Relaxed structures: I41md NbAs(001) on Fm-3m TiC(100)

4 cells of NbAs(001) on 5 of TiC(100), with [100] along [01-3]; the film is strained by −1.0% and −1.0% in the plane and +1.1% along its normal. The learned potential PET-MAD placed the film on the substrate, for up to three pairs of terminations. DFT then relaxed up to 6 Å on each side of the interface, with the rest of the substrate held and the rest of the film rigid, and the same atoms of each slab alone.

The interface (16 As, 30 C, 16 Nb and 30 Ti atoms), relaxed in r2SCAN+rVV10:
92
Lattice="3.0589 6.1178 0 -6.1178 3.0589 0 0 0 35.84" pbc="T T F"
C -0.001 0 6.53
C -3.06 3.059 6.53
C -0.001 3.059 6.53
C -3.06 6.118 6.53
C -0.001 6.118 6.53
Ti -1.531 1.53 6.631
Ti -4.59 4.589 6.631
Ti -1.531 4.589 6.631
Ti 1.528 4.589 6.631
Ti -1.531 7.648 6.631
Ti -0.001 0.002 8.72
C -1.531 1.529 8.704
Ti -3.06 3.061 8.72
Ti -0.001 3.061 8.72
C -4.59 4.588 8.704
C -1.531 4.588 8.704
C 1.528 4.588 8.704
Ti -3.06 6.12 8.72
Ti -0.001 6.12 8.72
C -1.531 7.647 8.704
Ti -1.531 1.532 10.864
C -3.059 3.058 10.857
C 0 3.058 10.857
Ti -4.589 4.591 10.864
Ti -1.531 4.591 10.864
Ti 1.528 4.591 10.864
C -3.059 6.117 10.857
C 0 6.117 10.857
C 3.059 6.117 10.857
Ti -1.53 7.65 10.864
C -1.529 1.528 13.043
Ti -6.112 3.06 13.01
Ti -3.066 3.058 13.006
Ti 0.008 3.057 13
C -4.586 4.588 13.03
C -1.533 4.585 13.04
C 1.527 4.594 13.035
Ti -3.062 6.119 12.996
Ti -0.003 6.12 13.002
C -1.532 7.651 13.031
Ti -1.532 1.53 15.126
Ti -1.537 4.565 15.118
Ti 1.526 4.628 15.143
Ti -1.53 7.648 15.148
C -0.003 0.017 15.209
C -3.046 3.033 15.216
C -0.005 3.056 15.176
Ti -4.573 4.566 15.164
C -3.051 6.118 15.171
C -0.015 6.118 15.198
Ti 0.095 3.069 17.192
Ti -3.082 6.139 17.169
Ti 0.008 0.052 17.293
Ti -3.032 2.991 17.311
Ti -0.089 6.065 17.262
C -4.521 4.623 17.402
C 1.506 4.667 17.405
C -1.588 7.628 17.458
C -1.593 4.507 17.605
C -1.484 1.512 17.718
Nb -3.539 4.657 19.513
Nb -2.045 7.604 19.537
Nb -0.732 3.06 19.604
Nb 1.123 6.172 19.6
As 0.316 0.771 20.536
As 1.706 3.81 20.526
As -2.917 2.307 20.582
As -1.234 5.397 20.569
Nb 1.01 2.302 22.533
Nb -2.053 3.841 22.537
Nb 2.534 5.359 22.513
Nb -0.515 6.896 22.562
As -1.281 1.542 23.529
As -4.348 3.069 23.533
As 0.246 4.594 23.532
As -2.818 6.132 23.529
Nb 0.246 0.778 25.499
Nb -2.813 2.307 25.499
Nb 1.775 3.837 25.499
Nb -1.284 5.366 25.499
As -0.52 3.072 26.489
As -3.579 4.601 26.489
As 1.009 6.13 26.489
As -2.05 7.66 26.489
Nb -1.288 1.547 28.49
Nb -4.347 3.076 28.49
Nb 0.242 4.606 28.49
Nb -2.817 6.135 28.49
As 1.005 2.311 29.441
As -2.054 3.841 29.441
As 2.534 5.37 29.441
As -0.525 6.9 29.441

The strained slab of I41md NbAs(001) alone (16 As and 16 Nb atoms), relaxed in r2SCAN+rVV10:
32
Lattice="3.0589 6.1178 0 -6.1178 3.0589 0 0 0 23.04" pbc="T T F"
Nb -3.534 4.716 6.472
Nb -2.107 7.552 6.472
Nb -0.556 3.014 6.739
Nb 1.028 6.197 6.738
As 0.335 0.73 7.361
As -2.92 2.363 7.364
As 1.76 3.846 7.44
As -1.286 5.364 7.443
Nb 1.001 2.301 9.394
Nb -2.066 3.835 9.396
Nb 2.539 5.376 9.395
Nb -0.528 6.91 9.396
As -1.293 1.546 10.406
As -4.352 3.076 10.411
As 0.237 4.605 10.411
As -2.822 6.135 10.406
Nb 0.237 0.782 12.38
Nb -2.822 2.311 12.38
Nb 1.766 3.841 12.38
Nb -1.292 5.37 12.38
As -0.529 3.076 13.37
As -3.588 4.605 13.37
As 1.001 6.134 13.37
As -2.058 7.664 13.37
Nb -1.296 1.551 15.371
Nb -4.355 3.08 15.371
Nb 0.233 4.61 15.371
Nb -2.826 6.139 15.371
As 0.996 2.315 16.322
As -2.063 3.845 16.322
As 2.526 5.374 16.322
As -0.533 6.904 16.322
